Relaxed structures from a DFT study of Au on Ir's site at the 1/2⟨110⟩ edge dislocation in Ir (Fm-3m)

They can include metastable forms and reference structures, such as a clean host or a free molecule. Learned potentials proposed many of the starting structures, and made any amorphous part.

The defect in the perfect supercell (AuIr287), relaxed in PBEsol with the first 48 atoms held:
288
Lattice="21.6691 0 0 10.8345 19.9043 0 0 0 9.383" pbc="T T T"
Ir 5.417 6.635 0
Ir 8.126 6.635 0
Ir 10.835 6.635 0
Ir 13.543 6.635 0
Ir 9.48 2.212 0.782
Ir 17.606 8.846 0.782
Ir 20.315 8.846 0.782
Ir 23.023 8.846 0.782
Ir 20.315 15.481 0.782
Ir 8.126 4.423 1.564
Ir 10.835 4.423 1.564
Ir 18.96 11.058 1.564
Ir 21.669 11.058 1.564
Ir 9.48 0 2.346
Ir 6.772 6.635 2.346
Ir 9.48 6.635 2.346
Ir 12.189 6.635 2.346
Ir 20.315 13.27 2.346
Ir 16.252 8.846 3.128
Ir 18.96 8.846 3.128
Ir 21.669 8.846 3.128
Ir 24.378 8.846 3.128
Ir 9.48 4.423 3.91
Ir 20.315 11.058 3.91
Ir 5.417 6.635 4.692
Ir 8.126 6.635 4.692
Ir 10.835 6.635 4.692
Ir 13.543 6.635 4.692
Ir 9.48 2.212 5.473
Ir 17.606 8.846 5.473
Ir 20.315 8.846 5.473
Ir 23.023 8.846 5.473
Ir 20.315 15.481 5.473
Ir 8.126 4.423 6.255
Ir 10.835 4.423 6.255
Ir 18.96 11.058 6.255
Ir 21.669 11.058 6.255
Ir 9.48 0 7.037
Ir 6.772 6.635 7.037
Ir 9.48 6.635 7.037
Ir 12.189 6.635 7.037
Ir 20.315 13.27 7.037
Ir 16.252 8.846 7.819
Ir 18.96 8.846 7.819
Ir 21.669 8.846 7.819
Ir 24.378 8.846 7.819
Ir 9.48 4.423 8.601
Ir 20.315 11.058 8.601
Ir 0.022 0.036 0.012
Ir 2.714 0.002 0.001
Ir 5.421 0.002 0.001
Ir 8.127 0 0
Ir 10.833 -0.001 -0.001
Ir 13.54 0.002 0.001
Ir 16.246 0.003 0.001
Ir 18.939 0.034 0.011
Ir 16.251 6.635 0.001
Ir 18.96 6.636 0
Ir 21.669 6.636 0
Ir 24.379 6.635 0.001
Ir 8.125 13.263 0.001
Ir 10.836 13.264 0.001
Ir 13.545 13.268 0.001
Ir 16.253 13.269 0.001
Ir 18.961 13.269 0
Ir 21.669 13.269 0
Ir 24.377 13.269 0.001
Ir 27.085 13.268 0.001
Ir 1.356 2.215 0.783
Ir 4.066 2.214 0.783
Ir 6.771 2.212 0.782
Ir 12.188 2.212 0.782
Ir 14.894 2.214 0.783
Ir 17.604 2.214 0.782
Ir 20.315 2.217 0.783
Ir 6.771 8.846 0.783
Ir 9.48 8.845 0.782
Ir 12.189 8.846 0.783
Ir 14.898 8.846 0.782
Ir 25.732 8.846 0.782
Ir 9.48 15.447 0.806
Ir 12.185 15.483 0.778
Ir 14.9 15.48 0.782
Ir 17.608 15.48 0.782
Ir 23.022 15.48 0.782
Ir 25.73 15.48 0.782
Ir 28.445 15.484 0.778
Ir 2.707 4.42 1.563
Ir 5.418 4.425 1.565
Ir 13.543 4.425 1.564
Ir 16.253 4.42 1.562
Ir 18.96 4.427 1.565
Ir 21.669 4.428 1.565
Ir 8.125 11.055 1.565
Ir 10.835 11.054 1.565
Ir 13.544 11.057 1.563
Ir 16.252 11.057 1.564
Ir 24.378 11.057 1.564
Ir 27.086 11.058 1.564
Ir 10.857 17.692 1.597
Ir 13.547 17.693 1.57
Ir 16.256 17.693 1.565
Ir 18.961 17.692 1.564
Ir 21.668 17.693 1.564
Ir 24.374 17.693 1.565
Ir 27.082 17.694 1.571
Ir 29.773 17.692 1.599
Ir 1.36 0.003 2.347
Ir 4.066 0.002 2.346
Ir 6.773 0.001 2.346
Ir 12.187 0 2.346
Ir 14.894 0.002 2.346
Ir 17.601 0.004 2.347
Ir 4.064 6.637 2.347
Ir 14.897 6.636 2.347
Ir 17.605 6.635 2.346
Ir 20.315 6.636 2.345
Ir 23.025 6.635 2.345
Ir 9.48 13.266 2.347
Ir 12.191 13.268 2.346
Ir 14.899 13.269 2.346
Ir 17.607 13.269 2.345
Ir 23.023 13.269 2.346
Ir 25.732 13.269 2.347
Ir 28.439 13.268 2.347
Ir 31.149 19.901 2.338
Ir 2.712 2.214 3.13
Ir 5.418 2.212 3.128
Ir 8.126 2.212 3.128
Ir 10.834 2.212 3.128
Ir 13.542 2.212 3.128
Ir 16.249 2.214 3.13
Ir 18.96 2.215 3.126
Ir 21.67 2.215 3.127
Ir 5.418 8.847 3.129
Ir 8.126 8.845 3.129
Ir 10.834 8.845 3.129
Ir 13.543 8.847 3.129
Ir 10.836 15.477 3.131
Ir 13.547 15.478 3.126
Ir 16.253 15.48 3.127
Ir 18.961 15.481 3.128
Ir 21.669 15.481 3.128
Ir 24.376 15.48 3.127
Ir 27.083 15.479 3.127
Ir 29.794 15.477 3.132
Ir 4.064 4.424 3.909
Ir 6.772 4.423 3.91
Ir 12.188 4.423 3.91
Ir 14.896 4.424 3.91
Ir 17.605 4.426 3.91
Ir 20.315 4.42 3.912
Ir 23.025 4.425 3.91
Ir 6.77 11.055 3.909
Ir 9.48 11.06 3.908
Ir 12.19 11.056 3.909
Ir 14.899 11.057 3.91
Ir 17.607 11.058 3.91
Ir 23.023 11.058 3.909
Ir 25.731 11.057 3.91
Ir 12.192 17.692 3.911
Ir 14.903 17.693 3.91
Ir 17.606 17.693 3.909
Ir 20.315 17.693 3.91
Ir 23.023 17.693 3.91
Ir 25.727 17.692 3.909
Ir 28.437 17.693 3.909
Ir 31.149 17.693 3.91
Ir 0.001 0.004 4.688
Ir 2.712 0.002 4.693
Ir 5.419 0.001 4.692
Ir 8.126 0 4.691
Ir 10.834 0 4.692
Ir 13.542 0.001 4.692
Ir 16.248 0.003 4.694
Ir 18.959 0.003 4.688
Ir 16.252 6.634 4.691
Ir 18.961 6.635 4.691
Ir 21.669 6.636 4.691
Ir 24.377 6.633 4.691
Ir 8.125 13.266 4.693
Ir 10.835 13.266 4.693
Ir 13.546 13.267 4.689
Ir 16.253 13.269 4.691
Ir 18.961 13.269 4.691
Ir 21.669 13.269 4.691
Ir 24.377 13.269 4.691
Ir 27.083 13.267 4.69
Ir 1.356 2.213 5.473
Ir 4.063 2.212 5.473
Ir 6.772 2.212 5.474
Ir 12.188 2.212 5.474
Ir 14.896 2.212 5.473
Ir 17.604 2.213 5.473
Ir 20.315 2.215 5.472
Ir 6.77 8.846 5.474
Ir 9.48 8.845 5.475
Ir 12.19 8.846 5.474
Ir 14.898 8.845 5.473
Ir 25.731 8.844 5.473
Ir 9.48 15.484 5.481
Ir 12.194 15.477 5.473
Ir 14.901 15.479 5.473
Ir 17.608 15.481 5.474
Ir 23.022 15.48 5.474
Ir 25.729 15.48 5.473
Ir 28.435 15.477 5.473
Ir 10.857 17.693 6.221
Ir 13.547 17.692 6.248
Ir 27.083 17.692 6.25
Ir 29.773 17.693 6.223
Ir 2.709 4.423 6.256
Ir 5.417 4.424 6.255
Ir 13.543 4.424 6.255
Ir 16.251 4.424 6.256
Ir 18.96 4.426 6.255
Ir 21.67 4.426 6.255
Ir 8.125 11.053 6.255
Ir 10.835 11.054 6.255
Ir 13.542 11.061 6.257
Ir 16.252 11.056 6.255
Ir 24.377 11.056 6.255
Ir 27.088 11.061 6.257
Ir 16.256 17.693 6.254
Ir 18.962 17.692 6.256
Ir 21.668 17.693 6.255
Ir 24.374 17.693 6.254
Ir 4.065 0.001 7.038
Ir 6.773 0.001 7.037
Ir 12.187 0.001 7.037
Ir 14.895 0.001 7.037
Ir 20.315 0.034 7.013
Ir 4.063 6.635 7.037
Ir 14.897 6.635 7.037
Ir 17.606 6.635 7.036
Ir 20.315 6.636 7.037
Ir 23.023 6.635 7.037
Ir 9.48 13.263 7.037
Ir 12.191 13.267 7.037
Ir 14.901 13.267 7.037
Ir 17.607 13.269 7.037
Ir 23.023 13.269 7.037
Ir 25.729 13.267 7.037
Ir 28.439 13.266 7.037
Ir 12.184 19.901 7.041
Ir 28.444 19.902 7.041
Ir 2.71 2.213 7.819
Ir 5.418 2.212 7.819
Ir 8.126 2.212 7.819
Ir 10.834 2.212 7.82
Ir 13.542 2.212 7.819
Ir 16.25 2.213 7.819
Ir 18.959 2.217 7.818
Ir 21.67 2.217 7.818
Ir 5.416 8.846 7.819
Ir 8.126 8.845 7.819
Ir 10.835 8.845 7.82
Ir 13.544 8.846 7.819
Ir 10.855 15.447 7.808
Ir 29.773 15.445 7.808
Ir 13.55 15.478 7.819
Ir 16.256 15.479 7.819
Ir 18.962 15.482 7.82
Ir 21.668 15.481 7.819
Ir 24.374 15.479 7.819
Ir 27.081 15.479 7.819
Ir 4.064 4.424 8.601
Ir 6.772 4.423 8.601
Ir 12.189 4.423 8.601
Ir 14.897 4.424 8.601
Ir 17.605 4.426 8.601
Ir 20.315 4.425 8.601
Ir 23.025 4.427 8.601
Ir 6.77 11.054 8.601
Ir 9.48 11.055 8.601
Ir 12.19 11.054 8.602
Ir 14.899 11.057 8.601
Ir 17.606 11.058 8.601
Ir 23.023 11.058 8.601
Ir 25.731 11.057 8.602
Ir 12.234 17.692 8.601
Ir 14.903 17.693 8.6
Ir 17.602 17.693 8.602
Ir 20.315 17.693 8.601
Ir 23.028 17.692 8.601
Ir 25.726 17.693 8.602
Ir 28.396 17.693 8.602
Au 31.149 17.693 8.601
